Relaxed surfaces of MgPdO3 (P-31c)

Miller indices refer to the conventional cell with roughly a = 5.1 Å, c = 9.3 Å. A slab's termination, or an adsorbate's site, needn't be the most stable one. Unless it was free, the lattice is the bulk crystal's, which may come from another functional.

A (0001) slab (8 Mg, 24 O and 8 Pd atoms), relaxed in r2SCAN+rVV10:
40
Lattice="5.0985 0 0 -2.5492 4.4154 0 0 0 32.191" pbc="T T F"
O 0.657 1.422 7.924
O -1.646 3.136 7.924
O 0.989 4.273 7.924
Mg 2.549 1.472 8.362
Pd 0 2.944 8.957
Pd 0 0 9.098
O -0.881 1.564 10.124
O 1.635 2.871 10.124
O -0.754 4.396 10.124
Mg 2.549 1.472 11.18
Mg 0 2.944 11.679
O 3.424 0.102 12.619
O 0.925 1.399 12.619
O 3.299 2.914 12.619
Pd 0 0 13.759
Pd 2.549 1.472 13.77
O 1.661 0.136 14.913
O 4.15 1.37 14.913
O 1.837 2.909 14.913
Mg 0 2.944 15.678
Mg 2.549 1.472 16.513
O 0.712 1.506 17.278
O -1.601 3.045 17.278
O 0.888 4.279 17.278
Pd 0 0 18.432
Pd 0 2.944 18.421
O -0.749 1.501 19.572
O 1.624 3.016 19.572
O -0.875 4.314 19.572
Mg 2.549 1.472 20.512
Mg 0 2.944 21.011
O 3.303 0.02 22.067
O 0.915 1.545 22.067
O 3.43 2.851 22.067
Pd 0 0 23.093
Pd 2.549 1.472 23.234
Mg 0 2.944 23.829
O 1.56 0.142 24.267
O 4.196 1.28 24.267
O 1.892 2.994 24.267
